Relaxed point defects in Cd2Sb2O7 (Imma)

Each is one defect in a periodic cell, named by the atoms that it adds and removes. Nearby atoms may have rearranged, and its site needn't be the most stable one. Unless it was free, the lattice is the bulk crystal's, which may come from another functional.

One O vacancy (Cd16O55Sb16, charge +2), loosely relaxed in r2SCAN+rVV10:
87
Lattice="7.2277 0 -7.3573 7.2277 0 7.3573 7.2277 -10.2015 0" pbc="T T T"
O 10.748 -4.12 -5.647
Sb 12.648 -7.634 -5.469
Cd 9.016 -2.507 -5.44
O 7.226 -0.924 -5.364
O 10.838 -7.482 -4.781
O 8.686 -6.249 -4.232
O 12.905 -8.983 -4.076
O 16.002 -8.981 -4.076
O 13.075 -6.33 -3.981
Sb 7.226 -5.066 -3.692
Cd 10.804 -5.117 -3.683
Sb 14.454 -10.15 -3.638
Cd 10.869 -0.083 -3.642
O 12.989 -3.895 -3.302
O 8.731 -3.899 -3.186
O 5.751 -1.156 -3.135
O 8.703 -1.155 -3.136
O 10.845 -2.542 -2.573
O 7.225 -6.146 -2.003
O 14.454 -9.058 -1.909
Cd 8.996 -7.695 -1.878
Sb 12.658 -2.557 -1.874
Cd 12.456 -7.825 -1.82
Cd 16.451 -7.825 -1.822
Sb 5.415 -2.546 -1.808
Sb 9.038 -2.546 -1.811
O 10.728 -9.299 -1.721
O 18.179 -9.299 -1.721
O 10.814 -6.173 -1.738
O 7.227 -2.608 -1.08
O 14.454 -2.592 -1.148
O 12.412 -4.035 -0.621
O 16.497 -4.032 -0.616
O 5.04 -3.904 -0.465
O 9.412 -3.905 -0.467
O 2.097 -1.289 -0.409
O 12.356 -1.29 -0.409
O 5.095 -1.195 -0.422
O 9.359 -1.196 -0.422
Cd 7.225 -5.111 -0.145
Cd 14.455 -10.109 0.023
Sb 10.887 -5.135 -0.01
Sb 18.022 -5.136 -0.009
Sb 3.545 -0.031 0.035
Sb 10.909 -0.031 0.036
Cd 14.454 -0.023 0.011
Cd 14.456 -4.977 0.061
O 12.469 -6.324 0.379
O 16.438 -6.323 0.379
O 9.295 -9.012 0.519
O 12.222 -8.977 0.464
O 16.687 -8.978 0.464
O 19.613 -9.01 0.517
O 5.1 -6.253 0.548
O 9.355 -6.255 0.545
O 14.454 -7.883 1.132
O 7.227 -7.541 1.188
O 10.933 -4.12 1.709
O 7.229 -3.971 1.694
Cd 5.363 -2.474 1.697
Cd 9.089 -2.473 1.695
Sb 12.65 -7.653 1.832
Sb 16.258 -7.654 1.832
O 3.574 -1.004 1.77
O 10.879 -1.004 1.77
Sb 9.034 -7.634 1.887
Cd 12.664 -2.507 1.917
O 7.226 -0.952 1.922
O 14.453 -3.991 1.977
O 10.842 -7.487 2.577
O 12.992 -6.248 3.125
O 12.924 -8.976 3.248
O 15.986 -8.978 3.247
Sb 7.227 -4.938 3.333
O 8.61 -6.328 3.374
Sb 14.454 -10.185 3.662
Cd 10.876 -5.118 3.674
Cd 10.812 -0.086 3.716
O 8.692 -3.9 4.063
O 5.743 -1.2 4.13
O 8.707 -1.202 4.129
O 12.948 -3.899 4.173
O 10.836 -2.538 4.785
O 14.455 -9.242 5.424
Cd 12.685 -7.697 5.478
Sb 9.024 -2.556 5.484
O 10.866 -6.173 5.621

One Sb vacancy (Cd16O56Sb15, charge -5), loosely relaxed in r2SCAN+rVV10:
87
Lattice="7.2277 0 -7.3573 7.2277 0 7.3573 7.2277 -10.2015 0" pbc="T T T"
O 10.733 -4.087 -5.681
Sb 12.702 -7.648 -5.553
Cd 9.036 -2.454 -5.517
O 7.116 -0.996 -5.46
O 10.861 -7.647 -4.847
O 12.919 -9.012 -4.157
O 8.749 -6.292 -4.16
O 12.92 -6.281 -4.163
O 15.879 -9.052 -4.1
Cd 10.85 -5.145 -3.752
Sb 14.444 -10.199 -3.688
Sb 7.271 -5.114 -3.619
O 8.581 -1.433 -3.36
O 12.926 -3.9 -3.225
O 5.696 -1.194 -3.223
O 8.814 -4.07 -3.022
O 10.843 -2.526 -2.571
Cd 16.185 -7.646 -2.309
O 14.361 -9.248 -1.903
O 7.215 -6.115 -1.898
O 14.361 -6.049 -1.906
O 10.937 -9.248 -1.776
O 18.083 -9.183 -1.783
Cd 12.649 -7.649 -1.841
O 10.936 -6.051 -1.78
Sb 5.421 -2.559 -1.841
Sb 9.035 -2.548 -1.841
Sb 12.649 -2.537 -1.842
Cd 9.113 -7.653 -1.374
O 7.227 -2.569 -1.111
O 14.455 -2.523 -1.112
O 16.482 -4.075 -0.664
O 9.257 -1.028 -0.658
O 5.038 -3.873 -0.465
O 12.373 -3.903 -0.461
O 5.144 -1.195 -0.459
O 12.265 -1.226 -0.465
O 9.488 -3.666 -0.322
O 2.266 -1.439 -0.319
Sb 18.027 -10.184 -0.062
Sb 10.853 -5.101 0.005
Sb 3.625 0.001 0.01
Cd 14.448 -10.154 0.069
Cd 14.449 -5.146 0.068
Cd 7.353 -9.855 0.209
Cd 7.356 -5.448 0.208
O 9.418 -9.057 0.423
O 9.42 -6.248 0.418
O 12.378 -9.017 0.481
O 16.549 -9.006 0.48
O 19.485 -9.026 0.471
O 5.03 -6.276 0.463
O 12.379 -6.286 0.474
O 16.55 -6.303 0.467
O 7.167 -7.651 0.977
O 14.437 -7.652 1.165
O 10.736 -1.014 1.681
Sb 16.263 -7.649 1.838
O 10.955 -4.101 1.778
Cd 9.035 -2.643 1.836
Cd 5.422 -2.549 1.838
Cd 12.649 -2.549 1.839
O 3.727 -0.998 1.783
Sb 12.595 -7.649 1.872
O 7.117 -4.099 1.892
O 14.564 -4.083 1.995
O 7.338 -1.01 1.999
O 10.903 -7.648 2.698
O 13.042 -9.02 3.214
O 15.977 -8.996 3.21
O 13.041 -6.271 3.205
O 8.652 -6.242 3.253
Cd 10.716 -9.852 3.468
Cd 10.717 -5.444 3.465
Cd 18.077 -10.152 3.608
Sb 14.499 -10.182 3.741
Sb 7.218 -5.097 3.666
O 8.577 -3.658 3.994
O 13.034 -3.87 4.14
O 5.805 -1.223 4.141
O 8.816 -1.023 4.339
O 10.843 -2.576 4.786
O 14.442 -9.183 5.464
Cd 12.649 -7.649 5.516
Sb 9.036 -2.549 5.517
O 10.857 -6.115 5.569
Sb 10.799 -5.117 7.292

One Sb vacancy (Cd16O56Sb15, charge -4, atomic moments summing to 0.9 μB), relaxed in r2SCAN+rVV10:
87
Lattice="7.2277 0 -7.3573 7.2277 0 7.3573 7.2277 -10.2015 0" pbc="T T T"
O 10.744 -4.086 -5.672
Sb 12.699 -7.648 -5.558
Cd 9.035 -2.471 -5.517
O 7.125 -0.991 -5.465
O 10.862 -7.647 -4.843
O 12.92 -9.007 -4.15
O 8.751 -6.289 -4.162
O 12.92 -6.282 -4.159
O 15.892 -9.043 -4.131
Cd 10.844 -5.15 -3.739
Sb 7.211 -0.006 -3.704
Sb 7.275 -5.108 -3.63
O 8.59 -1.409 -3.353
O 12.923 -3.906 -3.22
O 5.692 -1.185 -3.214
O 8.815 -4.056 -3.04
O 10.842 -2.518 -2.569
Cd 16.22 -7.648 -2.309
O 14.402 -9.226 -1.932
O 7.228 -6.117 -1.905
O 14.408 -6.069 -1.94
O 18.07 -9.181 -1.778
Cd 12.649 -7.649 -1.841
O 10.896 -6.073 -1.751
Sb 5.421 -2.562 -1.84
Sb 9.035 -2.548 -1.84
Sb 12.649 -2.534 -1.842
O 10.889 -9.229 -1.741
Cd 9.078 -7.65 -1.373
O 7.227 -2.578 -1.113
O 14.455 -2.517 -1.116
O 16.482 -4.058 -0.642
O 9.256 -1.041 -0.64
O 5.042 -3.879 -0.465
O 12.378 -3.911 -0.468
O 5.147 -1.191 -0.463
O 12.269 -1.224 -0.463
O 9.48 -3.689 -0.329
O 2.249 -1.408 -0.326
Sb 18.024 -10.189 -0.052
Sb 10.86 -5.092 0.022
Sb 3.631 -0.01 0.029
Cd 14.454 -10.148 0.057
Cd 14.455 -5.153 0.053
Cd 7.316 -9.878 0.183
Cd 7.316 -5.421 0.178
O 9.407 -6.256 0.448
O 9.41 -9.04 0.464
O 12.378 -9.016 0.478
O 16.548 -9.009 0.482
O 19.485 -9.026 0.465
O 5.027 -6.281 0.454
O 12.378 -6.291 0.467
O 16.546 -6.3 0.468
O 7.167 -7.648 0.976
O 14.436 -7.652 1.162
O 10.747 -1.016 1.691
Sb 16.263 -7.649 1.839
O 10.946 -4.106 1.782
Cd 9.036 -2.626 1.836
Cd 5.422 -2.549 1.838
Cd 12.649 -2.549 1.839
O 3.717 -0.995 1.789
Sb 12.599 -7.649 1.877
O 7.127 -4.102 1.886
O 14.553 -4.081 1.984
O 7.327 -1.012 1.99
O 10.903 -7.65 2.7
O 13.045 -9.017 3.222
O 15.98 -8.999 3.208
O 8.66 -6.258 3.213
O 13.041 -6.271 3.21
Cd 10.756 -9.878 3.497
Cd 10.754 -5.421 3.492
Cd 18.071 -10.145 3.622
Sb 7.212 -5.087 3.646
Sb 14.503 -10.186 3.732
O 8.593 -3.689 4.002
O 13.031 -3.872 4.138
O 5.8 -1.218 4.141
O 8.816 -1.04 4.318
O 10.842 -2.581 4.791
O 14.459 -9.181 5.46
Cd 12.649 -7.649 5.516
Sb 9.036 -2.549 5.517
O 10.839 -6.117 5.572
Sb 10.795 -5.113 7.3

One interstitial O atom (Cd16O57Sb16, charge -2), loosely relaxed in r2SCAN+rVV10:
89
Lattice="7.2277 0 -7.3573 7.2277 0 7.3573 7.2277 -10.2015 0" pbc="T T T"
O 7.258 -1.046 -5.59
Sb 12.63 -7.653 -5.524
O 10.837 -4.005 -5.514
Cd 9.011 -2.553 -5.541
O 10.836 -7.757 -4.762
O 12.962 -9.184 -4.344
O 15.974 -9.16 -4.346
O 8.689 -6.476 -3.984
O 12.981 -6.473 -3.985
Sb 7.256 -0.123 -3.813
Sb 7.207 -5.204 -3.552
Sb 14.466 -5.204 -3.553
Cd 10.838 -5.061 -3.615
O 5.938 -1.483 -3.394
O 8.796 -1.345 -3.397
O 8.722 -4.076 -3.027
O 12.951 -4.074 -3.029
O 10.836 -2.703 -2.496
O 14.475 -9.278 -2.107
O 18.066 -9.231 -1.887
O 10.837 -9.052 -1.863
Cd 16.256 -7.711 -1.82
Cd 9.029 -7.621 -1.836
Cd 12.644 -7.62 -1.829
O 7.219 -6.177 -1.8
O 14.449 -6.177 -1.799
Sb 5.278 -2.605 -1.847
Sb 9.002 -2.559 -1.846
Sb 12.67 -2.558 -1.846
O 10.833 -5.973 -1.616
O 7.19 -2.414 -1.221
O 14.481 -2.422 -1.217
O 2.115 -1.051 -0.668
O 5.098 -1.056 -0.663
O 9.321 -1.054 -0.661
O 12.353 -1.056 -0.657
O 9.336 -3.736 -0.287
O 12.334 -3.737 -0.289
Cd 7.202 -0.086 -0.167
Sb 10.835 -10.103 -0.147
Sb 18.064 -10.142 -0.119
O 5.374 -3.747 -0.131
O 16.302 -3.745 -0.13
Sb 3.609 -4.934 0.021
Cd 7.206 -5.099 0.113
Cd 14.466 -5.091 0.109
Sb 10.835 -4.993 0.115
O 9.34 -8.858 0.299
O 12.332 -8.861 0.3
O 16.6 -8.865 0.321
O 19.531 -8.866 0.322
O 9.329 -6.164 0.608
O 12.342 -6.168 0.602
O 5.071 -6.131 0.688
O 16.601 -6.128 0.692
O 7.21 -7.57 1.11
O 14.463 -7.576 1.109
O 10.835 -0.958 1.574
O 3.607 -0.899 1.563
Sb 9.021 -7.657 1.815
Sb 12.653 -7.658 1.815
Sb 16.27 -7.654 1.833
Cd 5.434 -2.553 1.815
O 7.186 -1.046 1.767
O 10.838 -4.113 1.912
Cd 9.04 -2.574 1.924
Cd 12.631 -2.576 1.928
O 7.276 -4.196 2.117
O 14.399 -4.198 2.116
O 10.837 -7.68 2.518
O 12.927 -9.16 3.012
O 15.941 -9.186 3.013
O 8.688 -6.49 3.355
O 12.984 -6.488 3.353
Cd 18.067 -10.133 3.549
Sb 7.188 -0.123 3.545
Cd 3.608 -0.048 3.564
Cd 10.837 -5.268 3.829
O 8.499 -1.491 3.961
O 5.646 -1.342 3.962
O 8.763 -4.105 4.33
O 12.908 -4.099 4.323
O 10.834 -1.882 4.549
O 14.426 -9.278 5.25
Cd 12.643 -7.709 5.539
Sb 9.165 -2.605 5.509
O 10.837 -3.804 5.703
O 10.834 -6.323 5.819
Cd 7.24 -0.086 7.191

One interstitial O atom (Cd16O57Sb16, charge -1, atomic moments summing to 0.9 μB), loosely relaxed in r2SCAN+rVV10:
89
Lattice="7.2277 0 -7.3573 7.2277 0 7.3573 7.2277 -10.2015 0" pbc="T T T"
O 7.25 -1.051 -5.574
Sb 12.631 -7.655 -5.526
O 10.837 -4.004 -5.486
Cd 9.017 -2.541 -5.517
O 10.836 -7.781 -4.775
O 12.961 -9.18 -4.344
O 15.974 -9.153 -4.334
O 8.706 -6.47 -3.991
O 12.966 -6.469 -3.992
Sb 7.249 -0.113 -3.804
Sb 7.225 -5.203 -3.568
Sb 14.448 -5.203 -3.568
Cd 10.836 -5.065 -3.593
O 5.897 -1.451 -3.376
O 8.781 -1.335 -3.379
O 8.726 -4.069 -3.03
O 12.946 -4.068 -3.031
O 10.836 -2.697 -2.515
O 14.461 -9.279 -2.096
O 18.064 -9.166 -1.876
O 10.837 -9.109 -1.873
Cd 16.221 -7.715 -1.835
Cd 9.036 -7.632 -1.829
Cd 12.637 -7.632 -1.828
O 7.22 -6.174 -1.808
O 14.451 -6.173 -1.808
Sb 5.338 -2.612 -1.839
Sb 9.015 -2.558 -1.842
Sb 12.657 -2.557 -1.842
O 10.836 -6.005 -1.613
O 7.209 -2.436 -1.184
O 14.463 -2.437 -1.184
O 9.334 -1.049 -0.659
O 12.338 -1.049 -0.659
O 2.106 -1.077 -0.639
O 5.109 -1.079 -0.637
O 9.342 -3.743 -0.295
O 12.329 -3.743 -0.296
Sb 10.836 -10.128 -0.136
Sb 18.064 -10.129 -0.108
O 5.305 -3.74 -0.145
O 16.368 -3.738 -0.144
Cd 7.208 -0.077 -0.148
Cd 7.205 -5.108 0.105
Cd 14.467 -5.106 0.103
Sb 10.836 -5 0.106
Sb 3.609 -4.918 0.068
O 9.352 -8.861 0.298
O 12.32 -8.863 0.3
O 16.59 -8.862 0.314
O 19.54 -8.863 0.315
O 9.328 -6.162 0.611
O 12.344 -6.164 0.61
O 5.064 -6.145 0.658
O 16.606 -6.143 0.659
O 7.21 -7.571 1.108
O 14.462 -7.573 1.107
O 3.607 -0.902 1.588
O 10.836 -0.948 1.596
Sb 9.02 -7.659 1.814
Sb 12.652 -7.66 1.814
Sb 16.269 -7.655 1.831
Cd 5.428 -2.54 1.839
O 7.194 -1.051 1.783
O 10.837 -4.088 1.891
Cd 9.021 -2.581 1.907
Cd 12.652 -2.581 1.907
O 7.246 -4.199 2.094
O 14.427 -4.199 2.094
O 10.836 -7.661 2.529
O 12.926 -9.152 3.025
O 15.939 -9.181 3.012
O 8.688 -6.478 3.352
O 12.984 -6.477 3.351
Cd 18.064 -10.156 3.558
Sb 7.196 -0.113 3.553
Cd 3.608 -0.026 3.582
Cd 10.836 -5.296 3.728
O 8.546 -1.452 3.98
O 5.663 -1.335 3.977
O 8.725 -4.074 4.298
O 12.948 -4.072 4.295
O 10.836 -1.942 4.648
O 14.44 -9.279 5.262
Cd 12.678 -7.716 5.522
Sb 9.106 -2.611 5.518
O 10.837 -3.904 5.554
O 10.836 -6.232 5.802
Cd 7.236 -0.076 7.21

One interstitial Cd atom (Cd17O56Sb16, charge +2), relaxed in r2SCAN+rVV10:
89
Lattice="7.2277 0 -7.3573 7.2277 0 7.3573 7.2277 -10.2015 0" pbc="T T T"
Cd 7.365 -0.166 -7.215
O 10.848 -4.115 -5.773
Sb 12.633 -7.641 -5.587
Cd 9.07 -2.517 -5.605
O 7.234 -0.959 -5.223
O 10.842 -7.729 -4.839
O 12.859 -6.066 -4.463
O 8.867 -6.038 -4.452
O 13.013 -8.796 -4.04
O 15.906 -8.827 -4.007
Sb 7.384 -4.884 -3.953
Cd 10.871 -5.007 -3.746
Cd 10.868 -10.058 -3.587
Sb 14.416 -10.092 -3.552
Cd 10.714 -0.047 -3.611
O 8.795 -3.612 -3.479
O 12.955 -3.651 -3.397
O 5.659 -1.032 -3.032
O 8.678 -0.973 -2.926
O 10.838 -2.366 -2.546
O 14.376 -6.04 -2.154
O 7.512 -5.851 -2.17
Cd 16.17 -7.635 -1.889
O 10.89 -6.159 -1.904
Sb 5.419 -2.57 -1.862
O 14.397 -9.123 -1.802
Cd 9.113 -7.645 -1.816
Cd 12.645 -7.636 -1.847
Sb 9.03 -2.528 -1.841
Sb 12.639 -2.491 -1.831
O 10.896 -9.229 -1.565
O 17.832 -9.416 -1.536
O 7.22 -2.722 -1.147
O 14.453 -2.359 -1.131
O 9.409 -4.088 -0.773
O 5.099 -4.173 -0.74
O 12.425 -4.078 -0.731
O 16.428 -3.984 -0.563
O 2.227 -1.326 -0.371
O 5.103 -1.384 -0.327
O 12.215 -1.4 -0.255
Sb 10.901 -5.18 -0.158
O 9.269 -1.433 -0.218
Cd 14.412 -5.191 -0.122
Cd 7.436 -5.055 -0.055
Sb 17.935 -5.136 -0.073
Sb 3.662 -0.063 0.119
Cd 7.196 -0.002 0.086
O 4.902 -6.545 0.2
Sb 10.728 -0.183 0.229
O 12.324 -6.459 0.331
O 16.542 -6.49 0.258
O 9.414 -6.44 0.302
O 19.556 -9.229 0.634
O 9.353 -9.161 0.675
O 12.384 -9.175 0.735
O 16.472 -9.223 0.724
O 7.212 -7.615 1.032
O 14.444 -7.65 1.137
O 10.863 -4.102 1.51
O 14.478 -3.961 1.687
Sb 9.028 -7.633 1.823
Sb 16.256 -7.646 1.828
O 7.205 -3.996 1.789
Cd 5.412 -2.533 1.811
Sb 12.652 -7.627 1.885
Cd 8.971 -2.488 1.923
Cd 12.641 -2.526 1.86
O 3.627 -1.055 1.857
O 10.808 -1.076 1.974
O 7.177 -0.931 2.094
O 10.84 -7.527 2.598
O 8.662 -6.106 2.964
O 13.052 -6.066 2.998
O 13.051 -8.778 3.44
O 15.907 -8.76 3.405
Sb 7.143 -4.992 3.528
Cd 10.609 -4.926 3.467
Sb 14.522 -10.121 3.766
O 13.058 -3.762 3.978
O 8.591 -3.731 4.02
O 8.832 -1.062 4.223
O 5.699 -0.875 4.45
O 10.834 -2.701 4.782
Cd 12.655 -6.125 5.245
O 10.56 -5.97 5.417
Sb 9.027 -2.528 5.502
O 14.672 -9.264 5.604
Cd 12.614 -8.745 5.767

One interstitial Sb atom (Cd16O56Sb17, charge +5), loosely relaxed in r2SCAN+rVV10:
89
Lattice="7.2277 0 -7.3573 7.2277 0 7.3573 7.2277 -10.2015 0" pbc="T T T"
Sb 12.678 -7.654 -5.646
O 10.857 -4.065 -5.601
Cd 9.037 -2.435 -5.525
O 7.208 -0.972 -5.386
O 10.869 -7.495 -4.99
O 12.91 -6.077 -4.547
O 8.822 -6.215 -4.197
O 12.951 -8.887 -4.147
O 15.887 -8.925 -4.102
Sb 14.393 -10.163 -3.683
Cd 10.869 -10.144 -3.651
Cd 10.904 -5.133 -3.652
Sb 14.36 -5.053 -3.737
Cd 10.704 -0.069 -3.641
O 8.78 -3.742 -3.431
O 12.899 -3.805 -3.283
O 5.68 -1.229 -3.268
O 8.646 -1.117 -3.144
O 10.836 -2.368 -2.595
O 14.332 -6.165 -2.085
O 14.357 -9.262 -1.918
Cd 16.102 -7.715 -1.939
O 7.323 -5.884 -1.864
Sb 9.033 -2.531 -1.883
Cd 12.645 -7.748 -1.799
O 10.948 -6.217 -1.76
Sb 5.415 -2.484 -1.84
Sb 12.637 -2.489 -1.849
O 10.928 -9.31 -1.666
O 17.819 -9.3 -1.668
Cd 9.191 -7.751 -1.718
O 7.214 -2.742 -1.173
O 14.445 -2.337 -1.112
O 9.442 -4.057 -0.776
O 5.067 -4.134 -0.657
O 12.425 -3.964 -0.594
O 16.428 -3.922 -0.416
O 2.229 -1.275 -0.397
O 12.215 -1.24 -0.408
O 5.144 -1.324 -0.332
O 9.25 -1.34 -0.345
Cd 14.385 -5.195 -0.113
Sb 10.925 -5.119 -0.087
O 4.975 -6.452 0.043
Cd 0.135 -0.128 0.024
Cd 7.198 -0.038 0.007
Sb 17.878 -5.057 0.141
Sb 10.7 -0.079 0.099
Sb 3.677 -0.03 0.079
Cd 7.619 -4.982 0.192
O 16.534 -6.43 0.281
O 9.448 -6.345 0.427
O 16.424 -9.098 0.543
O 19.52 -9.104 0.468
O 9.389 -9.048 0.519
O 12.382 -9.007 0.552
O 12.35 -6.235 0.632
O 7.242 -7.599 0.968
O 14.424 -7.439 1.269
O 10.815 -3.962 1.546
Cd 12.607 -2.447 1.66
Sb 9.032 -7.657 1.824
Sb 16.254 -7.664 1.828
O 14.362 -4.016 1.775
O 3.653 -0.995 1.808
O 10.798 -0.973 1.83
Sb 12.617 -7.652 1.935
Cd 9.011 -2.417 1.883
O 7.255 -3.921 1.962
Cd 5.443 -2.445 2.015
O 7.227 -0.928 1.978
O 10.823 -7.568 2.665
O 8.623 -6.223 3.078
O 13.036 -8.949 3.322
O 16.034 -8.913 3.305
Sb 14.621 -4.965 3.407
Cd 10.458 -4.922 3.381
O 13.055 -6.303 3.451
Sb 14.573 -10.194 3.681
O 8.831 -1.203 4.129
O 8.597 -3.903 4.237
O 12.999 -4.06 4.265
O 5.764 -1.038 4.254
O 10.845 -2.741 4.843
O 10.746 -5.886 5.381
Sb 12.648 -5.702 5.447
O 14.679 -9.267 5.477
Sb 9.022 -2.536 5.545
Cd 12.63 -8.695 5.586

One interstitial Sb atom (Cd16O56Sb17, charge +3), loosely relaxed in r2SCAN+rVV10:
89
Lattice="7.2277 0 -7.3573 7.2277 0 7.3573 7.2277 -10.2015 0" pbc="T T T"
Cd 14.538 -10.154 -7.207
O 10.908 -4.164 -5.838
Sb 12.615 -7.707 -5.462
Cd 9.075 -2.531 -5.481
O 7.405 -0.752 -5.136
O 10.813 -7.825 -4.745
O 12.846 -6.086 -4.416
O 8.813 -6.197 -4.23
O 13.07 -8.749 -3.866
O 16.036 -8.732 -3.824
Cd 10.834 -5.024 -3.803
Sb 7.326 -5.012 -3.741
O 5.951 -3.526 -3.507
Cd 10.836 -0.084 -3.501
Cd 10.642 -10.044 -3.435
Sb 14.546 -9.977 -3.387
O 8.76 -3.704 -3.375
O 12.921 -3.686 -3.346
O 8.759 -0.973 -2.875
O 5.731 -0.894 -2.901
O 10.817 -2.466 -2.46
O 14.38 -6.078 -2.164
O 7.151 -6.053 -2.1
O 10.749 -6.276 -2.002
Cd 8.933 -7.664 -1.908
Sb 5.406 -2.538 -1.86
Cd 12.62 -7.67 -1.797
Sb 9.002 -2.557 -1.783
Sb 12.614 -2.575 -1.741
O 14.462 -9.104 -1.629
Cd 16.309 -7.835 -1.599
O 18.116 -9.352 -1.503
O 10.809 -9.251 -1.446
O 14.432 -2.765 -1.056
O 7.187 -2.544 -1.081
O 5.145 -4.21 -0.892
O 9.189 -4.178 -0.737
O 12.213 -4.21 -0.733
Sb 10.65 -5.373 -0.285
O 2.096 -1.378 -0.256
O 5.027 -1.448 -0.262
Cd 14.708 -5.277 -0.209
O 9.341 -1.454 -0.189
Cd 7.159 -5.15 -0.074
O 12.234 -1.515 -0.104
O 9.218 -6.607 0.241
Sb 3.618 -0.135 0.201
Cd 7.162 -0.133 0.157
Sb 10.772 -0.133 0.184
O 5.074 -6.573 0.29
O 12.187 -6.53 0.277
O 16.678 -6.476 0.376
O 16.467 -9.15 0.612
O 19.581 -9.33 0.828
O 12.355 -9.219 0.801
O 9.383 -9.243 0.874
O 14.443 -7.516 1.132
O 7.199 -7.804 1.209
Cd 12.658 -4.016 1.439
O 10.574 -4.452 1.51
O 14.735 -4.202 1.747
O 7.175 -4.044 1.806
Sb 9 -7.672 1.885
Sb 16.243 -7.676 1.875
Sb 12.642 -7.62 1.852
Cd 5.39 -2.566 1.871
Cd 8.899 -2.515 1.92
O 3.617 -1.111 1.949
O 10.603 -0.953 2.019
O 7.106 -0.95 2.18
Cd 12.639 -1.514 2.304
O 10.818 -7.25 2.591
O 12.935 -5.956 2.903
O 8.71 -6.061 2.991
O 15.802 -8.865 3.365
O 12.911 -8.756 3.438
Sb 10.592 -5.274 3.602
Sb 7.112 -4.98 3.565
Sb 14.356 -10.112 3.858
O 8.662 -3.76 4.005
O 8.64 -1.039 4.403
O 5.662 -0.986 4.534
O 10.826 -2.406 4.777
O 10.766 -6.324 5.452
Sb 9.016 -2.548 5.549
O 14.428 -9.14 5.61
Cd 12.631 -7.739 5.602
O 9.415 -4.14 6.58
Sb 10.896 -5.226 7.228

One interstitial Sb atom (Cd16O56Sb17, charge +4, atomic moments summing to 0.8 μB), loosely relaxed in r2SCAN+rVV10:
89
Lattice="7.2277 0 -7.3573 7.2277 0 7.3573 7.2277 -10.2015 0" pbc="T T T"
Cd 14.538 -10.189 -7.237
O 10.917 -4.161 -5.776
Sb 12.613 -7.704 -5.482
Cd 9.08 -2.566 -5.497
O 7.437 -0.774 -5.15
O 10.818 -7.812 -4.747
O 12.859 -6.08 -4.449
O 8.797 -6.234 -4.189
O 13.092 -8.77 -3.904
O 16.046 -8.754 -3.849
Cd 10.831 -5.033 -3.773
Sb 7.307 -5.036 -3.715
Cd 10.83 -0.081 -3.518
Cd 10.606 -10.062 -3.444
Sb 14.564 -9.997 -3.391
O 8.746 -3.745 -3.329
O 12.949 -3.711 -3.314
O 8.777 -0.987 -2.872
O 5.747 -0.915 -2.912
O 10.822 -2.518 -2.477
O 14.383 -6.105 -2.151
O 7.148 -6.067 -2.06
O 10.778 -6.264 -1.978
Cd 8.946 -7.663 -1.916
Sb 5.42 -2.548 -1.857
Cd 12.613 -7.705 -1.799
Sb 9.014 -2.57 -1.773
Sb 12.614 -2.569 -1.743
O 14.463 -9.101 -1.65
Cd 16.286 -7.805 -1.615
O 10.816 -9.256 -1.478
O 18.118 -9.282 -1.531
O 14.438 -2.781 -1.085
O 7.2 -2.591 -1.075
O 5.152 -4.183 -0.815
O 12.201 -4.151 -0.634
O 9.246 -4.134 -0.626
O 16.621 -4.078 -0.639
Sb 10.684 -5.376 -0.258
O 5.045 -1.428 -0.279
O 2.091 -1.34 -0.316
Cd 14.666 -5.288 -0.183
O 9.335 -1.42 -0.214
O 12.237 -1.464 -0.145
Cd 7.181 -5.121 -0.045
Cd 7.15 -0.12 0.129
Sb 10.755 -0.097 0.141
O 9.245 -6.594 0.25
Sb 3.622 -0.133 0.179
O 5.023 -6.592 0.251
O 12.219 -6.492 0.303
O 16.687 -6.476 0.35
O 16.451 -9.128 0.586
O 19.579 -9.336 0.822
O 9.365 -9.247 0.815
O 12.338 -9.179 0.772
O 7.188 -7.769 1.155
O 14.443 -7.477 1.155
Cd 12.665 -3.894 1.516
O 10.578 -4.455 1.651
O 14.732 -4.239 1.78
Sb 8.982 -7.708 1.853
Sb 16.249 -7.673 1.873
Sb 12.644 -7.612 1.864
O 7.22 -4.02 1.857
Cd 5.384 -2.56 1.887
Cd 8.863 -2.441 1.946
O 3.601 -1.107 1.922
O 10.578 -0.93 1.985
O 7.056 -0.928 2.138
Cd 12.626 -1.349 2.259
O 10.797 -7.261 2.58
O 8.698 -6.108 2.979
O 12.869 -5.956 2.956
O 15.818 -8.907 3.339
O 12.915 -8.754 3.438
Sb 10.523 -5.33 3.536
Sb 7.117 -5.007 3.582
Sb 14.352 -10.132 3.833
O 13.144 -3.58 3.878
O 8.793 -3.923 4.065
O 8.608 -1.178 4.27
O 5.644 -0.998 4.497
O 10.84 -2.472 4.772
O 10.731 -6.204 5.375
Sb 9.034 -2.574 5.549
O 14.464 -9.18 5.582
Cd 12.669 -7.729 5.594
Sb 10.89 -5.184 7.272
